Relaxed structures from a DFT study of randomly placed interstitial O atoms in TiSi2 (Fddd); 2.9 per 100 lattice sites

They can include metastable forms, forms that only their symmetry keeps from distorting, and reference structures, such as a clean host or a free molecule. Many lattices were held, and may come from another functional. Learned potentials proposed many of the starting structures, and made any amorphous part.

A periodic cell (6 O, 140 Si and 70 Ti atoms), relaxed in PBEsol with the lattice free:
216
Lattice="-4.7531 -12.3372 4.2626 4.7618 4.1387 12.8741 -11.9429 8.2643 4.31" pbc="T T T"
Si -1.16 -0.658 2.149
Ti -3.575 -1.998 2.189
Si -3.587 0.754 2.152
Si -4.742 -5.431 4.228
Ti -7.155 -4.077 4.245
Ti -4.743 -8.171 4.28
Si -2.36 -6.858 4.29
Ti -2.377 -4.104 4.287
Si -4.767 -2.75 4.283
Si -7.167 -1.321 4.268
Si -2.36 -1.336 4.289
Ti -4.774 0.009 4.272
Ti 0.005 0.011 4.304
Si -2.407 1.339 4.298
Si -7.167 1.361 4.29
Si -9.533 2.79 4.293
Si -4.788 2.787 4.304
Ti -7.158 4.132 4.303
Si -9.538 5.456 4.328
Si -4.59 -10.857 4.547
Si -5.89 -4.72 6.301
Si -8.372 -8.92 6.427
Si -3.576 -8.903 6.431
Si -10.738 -7.5 6.422
Si -5.978 -7.507 6.381
Ti -8.36 -6.165 6.363
Ti -3.57 -6.142 6.392
Si -10.711 -4.801 6.438
Si -1.182 -4.818 6.43
Si -8.315 -3.395 6.448
Si -3.545 -3.361 6.414
Ti -10.79 -1.983 6.405
Ti -5.965 -2.023 6.401
Ti -1.189 -2.044 6.437
Si -8.365 -0.698 6.408
Si -3.558 -0.665 6.394
Si -5.959 0.735 6.405
Si -1.21 0.709 6.412
Ti 1.192 2.015 6.414
Ti -8.352 2.078 6.435
Ti -3.585 2.065 6.432
Si -10.699 3.412 6.449
Si -5.978 3.409 6.442
Si -3.629 4.752 6.427
Ti -5.971 -10.238 6.47
Si -10.716 0.774 6.453
Ti -13.106 2.145 6.456
Si -1.25 3.401 6.45
Si -8.343 4.853 6.451
Ti -10.728 6.2 6.475
Ti -5.979 6.197 6.471
Si -8.336 7.525 6.458
Si -13.029 4.808 6.564
Si -13.358 -0.417 6.722
Si -6.958 -5.596 8.267
Ti -7.143 -8.245 8.542
Ti -2.355 -8.245 8.52
Si -9.556 -6.897 8.542
Si -4.778 -6.826 8.472
Ti -4.762 -4.083 8.523
Si -11.953 -2.692 8.548
Si -4.676 -1.382 8.453
Ti -7.176 0.077 8.516
Si -4.777 1.386 8.549
Si -0.088 1.445 8.481
Ti 0.022 4.194 8.547
Si -4.753 -9.575 8.559
Si -2.402 -5.479 8.581
Si -11.907 -5.425 8.579
Ti -14.314 -4.094 8.602
Ti -9.472 -4.123 8.6
Ti -0.007 -4.107 8.58
Si -2.367 -2.784 8.569
Si -7.105 -2.599 8.598
Si 0.002 -1.355 8.559
Si -9.543 -1.304 8.579
Ti -2.383 0.025 8.565
Ti -11.908 0.067 8.638
Si -9.552 1.405 8.582
Si 2.368 2.612 8.6
Si -11.915 2.839 8.603
Si -7.177 2.822 8.566
Si -2.417 2.828 8.575
Ti -4.789 4.135 8.588
Ti -9.551 4.169 8.592
Si -11.911 5.53 8.635
Si -7.189 5.478 8.596
Si -2.431 5.526 8.552
Si -9.536 6.922 8.605
Si -14.332 -1.353 8.654
Si -4.849 6.833 8.691
O -7.769 -5.12 9.679
Si -3.793 -7.711 10.434
Si -5.721 -0.491 10.422
Si 0.942 0.495 10.422
Ti -1.248 -6.218 10.73
Ti -6.024 -6.084 10.65
Si -3.602 -4.723 10.702
Si -5.905 -3.383 10.733
Si -1.188 -3.391 10.713
Si -10.788 -3.322 10.678
Ti 1.208 -2.105 10.704
Ti -13.107 -2.011 10.735
Ti -3.571 -2.02 10.695
Si -10.721 -0.67 10.746
Si -1.235 -0.726 10.735
Si -13.117 0.779 10.732
Si -8.376 0.815 10.697
Si -3.539 0.789 10.722
Ti -10.745 2.103 10.732
Ti -5.969 2.141 10.692
Ti -1.2 2.11 10.699
Si -8.366 3.439 10.72
Si -3.582 3.45 10.723
Si -5.973 4.875 10.729
Si -1.223 4.909 10.701
Ti -8.36 6.2 10.744
Si -10.749 7.539 10.73
Si -8.347 8.969 10.737
Si -15.412 -3.422 10.827
Ti -8.281 -1.898 10.765
Si 1.018 3.58 10.771
Si -10.742 4.861 10.751
Ti -3.581 6.211 10.75
Si -5.99 7.562 10.769
Si -8.603 -4.5 11.017
O -2.974 -7.22 11.836
O -6.572 -0.921 11.835
O 1.787 1.118 11.762
Si 0.005 -2.74 12.845
Ti -4.822 0.005 12.818
Ti 0.051 0.099 12.824
Si -7.192 1.507 12.84
Si -4.763 2.778 12.832
Ti -9.534 8.214 12.835
Si -4.806 -5.361 12.865
Si 0.073 -5.436 12.851
Ti -11.912 -4.08 12.86
Ti -7.135 -4.081 12.943
Ti -2.391 -4.003 12.863
Si -4.753 -2.755 12.89
Si -14.274 -2.726 12.88
Si -9.59 -2.737 12.866
Si -11.916 -1.293 12.872
Si -2.391 -1.282 12.852
Ti -9.558 0.063 12.893
Si -11.951 1.392 12.879
Si -2.382 1.404 12.854
Si -9.567 2.83 12.856
Si -0.026 2.853 12.905
Ti -7.171 4.168 12.853
Ti -2.385 4.158 12.862
Ti 2.426 4.262 12.885
Si -9.542 5.477 12.883
Si -4.771 5.486 12.873
Si -0.033 5.5 12.892
Si -7.152 6.889 12.879
Si -2.402 6.926 12.902
Ti -4.785 8.241 12.906
Si -7.166 9.553 12.895
Si -2.12 -6.496 13.109
Si -7.408 -1.513 13.183
Si 2.625 1.57 13.17
Si -1.451 -7.981 14.747
Si -5.899 3.51 14.901
Si -1.212 -4.656 15.023
Si -3.579 -3.333 15.021
Si 1.164 -3.304 14.98
Ti -10.741 -2.029 15.023
Ti -1.184 -1.984 14.975
Si -13.123 -0.74 14.997
Si -3.596 -0.664 14.983
Si 1.231 -0.621 14.97
Si -10.79 0.749 15.001
Si -6.002 0.703 14.965
Si -1.181 0.763 14.987
Ti -8.396 2.066 14.97
Ti -3.599 2.089 14.998
Si -10.742 3.428 15.018
Si -1.222 3.458 15.024
Si -8.33 4.819 15.043
Si -3.562 4.871 15.01
Ti -5.962 6.199 15.017
Ti -1.21 6.21 15.037
Si -8.338 7.461 15.014
Si -3.583 7.552 15.04
Ti -3.607 -6.076 15.051
Si -5.959 -4.794 15.052
Si -8.36 -3.377 15.055
Ti -5.958 -2.039 15.082
Si -8.446 -0.604 15.115
Si -5.961 8.95 15.055
Ti -8.396 10.138 15.067
O -0.667 -7.112 15.978
Si -6.916 2.607 16.875
Si -2.374 -2.697 17.12
Ti -11.913 -0.022 17.121
Ti -4.779 4.16 17.13
Si -2.4 -5.337 17.191
Ti -4.766 -4.045 17.162
Si -7.166 -2.736 17.184
Si -9.556 -1.356 17.186
Si -4.773 -1.268 17.153
Ti -7.161 0.003 17.166
Si -9.596 1.322 17.158
Si -4.741 1.349 17.18
Ti -9.506 4.096 17.191
Si -7.128 5.575 17.175
Si -9.526 6.838 17.165
Ti -7.16 8.264 17.204
Si -7.093 10.984 17.175
O -7.807 3.083 18.251
Ti -8.357 -2.033 19.325
Si -10.731 -0.734 19.298
Si -8.385 0.638 19.31
Ti -10.827 2.043 19.365

A periodic cell (6 O, 140 Si and 70 Ti atoms), relaxed in PBEsol with the lattice free:
216
Lattice="-11.929 -4.1184 -0.025 2.4068 -12.3645 8.5953 -2.3539 8.2221 12.8477" pbc="T T T"
Si -5.042 -1.68 0.317
Ti -10.685 -6.318 2.118
Si -8.246 -4.752 2.073
Ti -8.329 -2.044 2.143
Si -1.179 -3.461 2.153
Si -5.935 -3.419 2.161
Ti -3.535 -2.163 2.248
Si -1.191 -0.841 2.168
Si -6.034 -0.694 2.255
Si -10.476 -3.685 2.391
Si -3.365 0.511 2.385
Ti -7.129 -4.164 4.241
Si -11.855 -1.476 4.228
Ti -9.556 -8.292 4.341
Si -2.392 -6.9 4.278
Si -9.501 -5.571 4.255
Si -4.732 -5.48 4.286
Si -0.019 -5.505 4.301
Ti -11.913 -4.186 4.322
Ti -2.388 -4.129 4.297
Si -4.782 -2.8 4.35
Si 0.008 -2.832 4.315
Si -9.502 -2.626 4.289
Si -7.057 -6.854 4.378
Si -7.158 -1.393 4.35
Si -2.385 -1.379 4.357
Ti -4.764 -0.027 4.355
Si -2.277 1.401 4.366
Si -8.582 -3.704 6.17
Si -8.31 -11.613 6.387
Ti -10.708 -10.291 6.403
Ti -5.942 -10.289 6.42
Si -3.562 -8.928 6.4
Si 1.229 -8.925 6.378
Si -10.721 -7.525 6.442
Si -1.184 -7.5 6.383
Ti -8.33 -6.247 6.437
Ti -3.561 -6.189 6.436
Si -5.922 -4.882 6.426
Si -1.18 -4.826 6.435
Ti -10.717 -2.051 6.421
Ti -3.55 2.06 6.428
Si -1.133 3.441 6.397
Si -8.327 -8.971 6.454
Si -5.929 -7.545 6.463
Si -10.756 -4.895 6.458
Si -3.556 -3.419 6.458
Ti -5.999 -2.118 6.49
Ti -1.175 -2.066 6.461
Si -3.555 -0.71 6.466
Si -8.334 -0.607 6.454
Si -10.663 0.663 6.501
Si -5.949 0.726 6.453
Si -1.155 0.71 6.475
O -7.745 -3.064 7.492
Si -9.76 -14.919 8.25
Si -2.634 -10.705 8.265
Si -7.113 -13.662 8.536
Ti -9.507 -12.345 8.483
Si -0.012 -9.524 8.539
Si -0.039 -6.807 8.475
Ti -4.74 4.102 8.539
Ti -4.789 -12.357 8.577
Ti -0.063 -12.383 8.562
Si -7.147 -11.018 8.574
Si -9.551 -9.604 8.592
Si -4.815 -9.55 8.597
Ti -7.144 -8.254 8.593
Ti -2.355 -8.18 8.557
Si -9.524 -6.904 8.58
Si -4.739 -6.901 8.581
Si -7.115 -5.562 8.578
Si -11.912 -5.46 8.58
Si -2.382 -5.434 8.569
Ti -9.466 -4.067 8.554
Ti -4.744 -4.131 8.603
Ti 0.009 -4.102 8.582
Si -11.896 -2.767 8.566
Si -2.367 -2.765 8.586
Si -9.546 -1.296 8.608
Si -4.707 -1.31 8.572
Ti -11.906 -0.004 8.556
Ti -2.354 0.004 8.589
Ti -7.135 0.057 8.605
Si -4.738 1.346 8.578
Si -9.506 1.367 8.567
Si -7.126 2.793 8.553
Si -2.354 2.768 8.551
Si -6.891 -2.55 8.87
O -1.805 -11.485 9.535
O -8.937 -15.524 9.615
Si 0.996 -7.737 10.433
Si -13.196 0.626 10.593
Ti -10.719 2.113 10.648
Si -8.259 -13.033 10.683
Si -5.938 -11.631 10.728
Ti -3.493 -10.359 10.694
Ti 1.289 -10.417 10.697
Ti -8.362 -10.332 10.74
Si -10.731 -8.855 10.703
Si -5.929 -8.95 10.726
Si -1.186 -8.926 10.742
Si -8.318 -7.511 10.718
Si -3.543 -7.525 10.716
Ti -10.699 -6.155 10.703
Ti -5.925 -6.195 10.717
Ti -1.167 -6.173 10.691
Si -3.529 -4.85 10.714
Si -8.298 -4.796 10.692
Si -10.705 -3.39 10.705
Si -1.172 -3.392 10.716
Ti -3.562 -2.063 10.717
Si -10.757 -0.661 10.739
Si -5.943 -0.694 10.735
Si -1.172 -0.706 10.726
Si -8.359 0.734 10.738
Si -3.558 0.702 10.722
Ti -5.952 2.045 10.705
Ti -1.183 2.046 10.709
Si -8.314 3.428 10.676
Si -3.584 3.363 10.692
Si -5.924 4.771 10.691
Ti -3.581 6.152 10.666
Si -5.869 -3.501 10.812
Ti -8.358 -2.019 10.772
O -10.094 -11.379 11.797
Si -12.163 1.547 12.542
Si -7.067 -9.546 12.849
Ti 0.116 -8.197 12.844
Si -2.333 -6.903 12.845
Si -9.5 -5.461 12.837
Si -4.728 -5.479 12.847
Ti -11.898 -4.147 12.834
Ti -2.344 -4.132 12.841
Si 0.033 -2.783 12.845
Si -11.932 -1.459 12.844
Si -2.358 -1.373 12.845
Si -4.741 2.735 12.847
Si -9.496 2.786 12.805
Ti -2.377 4.059 12.833
Ti -11.963 4.196 12.809
Si -9.576 5.411 12.807
Ti -7.099 -12.351 12.892
Si -4.716 -11.026 12.873
Si -2.317 -9.634 12.859
Ti -4.706 -8.253 12.855
Ti -9.502 -8.195 12.854
Si -7.11 -6.896 12.851
Si 0.031 -5.439 12.866
Ti -7.129 -4.131 12.861
Si -9.527 -2.784 12.865
Si -4.726 -2.768 12.866
Si -7.126 -1.368 12.862
Ti -9.583 0.039 12.885
Ti -4.748 -0.031 12.856
Si -7.127 1.312 12.86
Si -2.363 1.304 12.852
Ti -7.129 4.032 12.851
Si -4.758 5.376 12.872
Si -2.479 6.76 12.87
Si -9.243 -10.777 13.134
O -11.318 1.048 13.928
Ti -10.71 -10.267 15.028
Ti -5.925 -10.282 15.008
Si -3.528 -8.965 14.999
Si -8.307 -8.925 15.01
Si -10.706 -7.511 14.972
Si -5.91 -7.524 15.002
Si -1.14 -7.546 14.983
Ti -8.306 -6.186 14.976
Ti -3.541 -6.201 14.971
Si -5.927 -4.855 14.97
Si -10.695 -4.85 14.965
Si -1.149 -4.816 14.967
Si -8.323 -3.428 14.985
Si -3.541 -3.434 14.957
Ti -10.709 -2.123 15
Ti -5.932 -2.084 14.979
Ti -1.155 -2.072 14.967
Si -13.108 -0.812 15
Si -8.275 -0.773 14.971
Si -3.54 -0.744 14.975
Si -5.929 0.674 14.991
Si -1.167 0.684 14.99
Ti -8.307 2.046 15.004
Ti -3.544 2.013 14.993
Si -5.914 3.335 15.002
Si -10.46 0.459 15.279
Si -2.276 -5.553 17.028
Si -9.51 -9.588 17.139
Ti -7.1 -8.243 17.14
Si -9.497 -6.915 17.091
Si 0.037 -6.912 17.13
Si -11.884 -5.498 17.076
Si -7.104 -5.482 17.126
Ti 0.04 -4.151 17.116
Ti -9.501 -4.15 17.111
Ti -4.74 -4.118 17.068
Si -11.901 -2.831 17.122
Si -7.145 -2.775 17.096
Si -2.354 -2.786 17.058
Si -4.755 -1.356 17.093
Ti -7.127 -0.028 17.132
Ti -2.357 -0.048 17.12
Si -4.707 -6.882 17.151
Si -9.51 -1.393 17.15
Si -3.381 -4.728 19.021
Ti -10.661 -6.159 19.197
Si -1.204 -3.457 19.177
Si -5.998 -3.436 19.164
Ti -3.503 -1.998 19.171
Si -10.739 -8.915 19.266
Si -8.309 -7.504 19.254
Ti -5.863 -6.13 19.311
Si -8.299 -4.834 19.254
O -4.186 -5.002 20.507

A periodic cell (6 O, 140 Si and 70 Ti atoms), relaxed in PBEsol with the lattice free:
216
Lattice="-11.9276 -0.0175 -4.3016 -2.396 -12.3624 8.5819 -2.3556 8.2211 12.8543" pbc="T T T"
Si -8.398 -0.768 -2.163
Si -10.765 0.633 -2.162
Ti -10.729 -2.128 -2.089
Si -11.943 -5.489 -0.051
Ti -9.556 -4.143 -0.018
Si -11.941 -2.808 0.016
Si -7.195 -2.831 -0.005
Si -9.542 -1.371 0.016
Ti -11.919 -0.029 0.034
Ti -7.173 -0.043 -0.037
Si -9.536 1.284 0.015
Si -4.877 -1.535 0.092
Ti -2.473 0.076 0.125
O -4.219 0.952 1.042
Si -13.194 -7.58 2.03
Ti -10.732 -6.152 2.059
Si -13.096 -4.791 2.08
Si -8.346 -4.835 2.114
Si -10.708 -3.39 2.121
Si -5.976 -3.425 2.133
Ti -8.338 -2.075 2.15
Si -8.321 0.691 2.138
Ti -5.886 1.984 2.132
Ti -13.098 -2.066 2.158
Ti -3.576 -2.111 2.187
Si -6 -0.765 2.199
Si -10.708 -0.728 2.162
Si -13.071 0.666 2.198
Ti -10.695 2.037 2.165
Si -13.081 3.371 2.179
Si -1.204 -0.706 2.265
Si -3.392 0.563 2.477
Si -12.208 -6.599 3.96
Si -7.226 -6.866 4.236
Si -9.543 -5.427 4.243
Si -11.982 -9.726 4.267
Ti -9.633 -8.195 4.289
Si -4.803 -5.46 4.252
Ti -11.919 -4.058 4.251
Ti -7.177 -4.121 4.268
Ti -2.407 -4.12 4.277
Si -9.536 -2.778 4.283
Si -4.798 -2.799 4.297
Si -7.176 -1.373 4.31
Si -11.904 -1.338 4.29
Ti -9.52 -0.004 4.29
Si -11.892 1.333 4.307
Si -7.126 1.317 4.291
Si -9.512 2.744 4.305
Si -4.732 2.702 4.3
Ti -11.884 4.082 4.299
Ti -7.108 4.104 4.292
Si -2.402 -1.386 4.355
Ti -4.785 -0.059 4.368
Si -2.296 1.382 4.452
O -11.429 -7.316 5.279
Si -8.49 -11.737 6.284
Si -6.079 -7.52 6.297
Ti -10.763 -10.358 6.433
Ti -6.005 -10.186 6.445
Si -8.383 -8.983 6.384
Si -3.625 -8.88 6.438
Ti -13.019 -6.226 6.42
Ti -8.358 -6.161 6.435
Ti -3.572 -6.128 6.361
Si -10.698 -4.761 6.404
Si -5.964 -4.803 6.392
Si -13.081 -3.397 6.412
Si -8.335 -3.384 6.413
Si -3.567 -3.363 6.412
Ti -10.713 -2.06 6.427
Ti -5.947 -2.055 6.434
Si -13.098 -0.722 6.427
Si -8.338 -0.712 6.437
Si -10.707 0.687 6.433
Ti -13.103 2.024 6.429
Ti -8.328 2.031 6.433
Si -10.706 3.36 6.434
Si -5.95 3.355 6.418
Si -13.066 4.71 6.443
Si -8.34 4.784 6.419
Ti -10.721 6.137 6.397
Si -13.095 -9.112 6.452
Si -3.562 -0.702 6.482
Si -5.957 0.707 6.461
Ti -3.564 2.06 6.481
Si -10.527 -7.65 6.694
O -13.783 7.229 7.528
Si -7.482 -10.815 8.293
Si -4.958 -6.8 8.301
Ti -7.148 -8.226 8.536
Si -11.846 -5.502 8.542
Si -2.394 -5.326 8.537
Ti -14.265 -4.144 8.545
Ti -4.754 -4.091 8.538
Si -14.285 -1.39 8.547
Si -7.137 5.417 8.529
Si -9.532 6.848 8.548
Si -2.433 -10.869 8.617
Si -14.291 -9.632 8.636
Si -9.612 -9.578 8.628
Si -4.785 -9.57 8.59
Ti -11.92 -8.292 8.632
Ti -2.473 -8.164 8.579
Si -7.136 -5.419 8.565
Ti -9.513 -4.118 8.556
Si -11.903 -2.794 8.551
Si -7.138 -2.779 8.554
Si -2.371 -2.744 8.584
Si -9.525 -1.363 8.567
Si -4.768 -1.351 8.587
Ti -11.906 -0.033 8.56
Ti -7.144 -0.023 8.581
Ti -2.367 0.001 8.606
Si -14.296 1.293 8.553
Si -9.52 1.316 8.565
Si -4.76 1.311 8.592
Si -11.901 2.726 8.559
Si -7.145 2.743 8.574
Si -2.357 2.767 8.6
Ti -14.302 4.017 8.572
Ti -4.747 4.032 8.569
Ti -9.522 4.084 8.563
Si -11.896 5.393 8.584
Si -2.266 5.451 8.632
Si -14.196 -6.839 8.654
Si -9.434 -6.836 8.677
O -4.05 -7.048 9.748
Si -8.312 -7.583 10.732
Ti -10.714 -6.209 10.716
Ti -5.882 -6.226 10.673
Si -8.327 -4.86 10.68
Si -13.069 -4.845 10.674
Si -3.513 -4.696 10.699
Si -10.731 -3.45 10.681
Si -5.933 -3.413 10.68
Ti -13.104 -2.091 10.691
Ti -8.327 -2.087 10.687
Ti -3.559 -2.036 10.72
Si -10.725 -0.742 10.696
Si -5.96 -0.729 10.721
Si -13.104 0.679 10.683
Si -8.341 0.678 10.708
Si -3.567 0.707 10.728
Ti -10.717 2.016 10.694
Ti -5.953 2.033 10.718
Si -13.084 3.346 10.701
Si -8.345 3.357 10.702
Si -3.563 3.395 10.723
Si -5.983 4.736 10.699
Si -10.706 4.773 10.707
Ti -8.339 6.134 10.707
Ti -3.575 6.307 10.705
Ti -3.59 -10.351 10.8
Si -10.714 -8.983 10.757
Si -5.942 -8.928 10.767
Si -13.086 -7.568 10.758
Si -3.276 -7.814 11.042
Si -6.203 7.723 10.964
Si -14.206 -5.568 12.743
Si -9.601 -2.73 12.743
Si -7.092 -6.935 12.825
Si -9.525 -5.495 12.812
Si -4.672 -5.548 12.795
Ti -7.117 -4.174 12.78
Ti -11.907 -4.145 12.846
Si -14.288 -2.798 12.82
Si -4.753 -2.812 12.837
Si -11.933 -1.352 12.836
Ti -14.297 -0.037 12.815
Ti -9.543 -0.028 12.839
Ti -4.762 -0.042 12.847
Si -11.916 1.306 12.813
Si -7.151 1.295 12.836
Si -9.533 2.721 12.837
Ti -7.156 4.048 12.848
Si -4.842 5.439 12.815
Ti -4.747 -8.284 12.949
Si -11.883 -6.935 12.861
Si -7.164 -1.409 12.857
Si -4.762 2.743 12.85
Si -2.642 6.578 13.163
Si -15.266 -4.702 14.723
Si -8.541 -3.614 14.733
Ti -8.357 -6.289 14.909
Si -5.867 -4.856 14.868
Si -5.945 -7.567 15.02
Ti -3.562 -6.208 15.002
Si -10.741 -4.9 15.01
Si -13.086 -3.4 14.995
Si -3.532 -3.418 14.975
Ti -10.733 -2.079 14.96
Ti -5.993 -2.147 15.001
Ti -15.517 -2.044 14.967
Si -13.148 -0.695 14.995
Si -8.363 -0.689 14.974
Si -3.552 -0.732 14.972
Si -10.753 0.695 14.973
Si -5.949 0.685 14.966
Ti -8.339 2.023 14.972
Ti -3.558 2.041 14.97
Si -5.951 3.359 14.99
Si -3.563 4.781 15.016
O -7.709 -3.3 16.198
Si -6.873 -5.799 16.851
Ti -14.355 -4.222 17.106
Ti -9.472 -4.155 17.121
Ti -4.725 -4.114 17.08
Si -11.947 -2.77 17.092
Si -9.566 -1.332 17.125
Si -4.701 -1.303 17.089
Ti -7.162 0.046 17.109
Si -4.764 1.355 17.088
Si -6.878 -2.458 17.405
O -7.661 -5.06 18.17
Si -5.924 -3.377 19.383
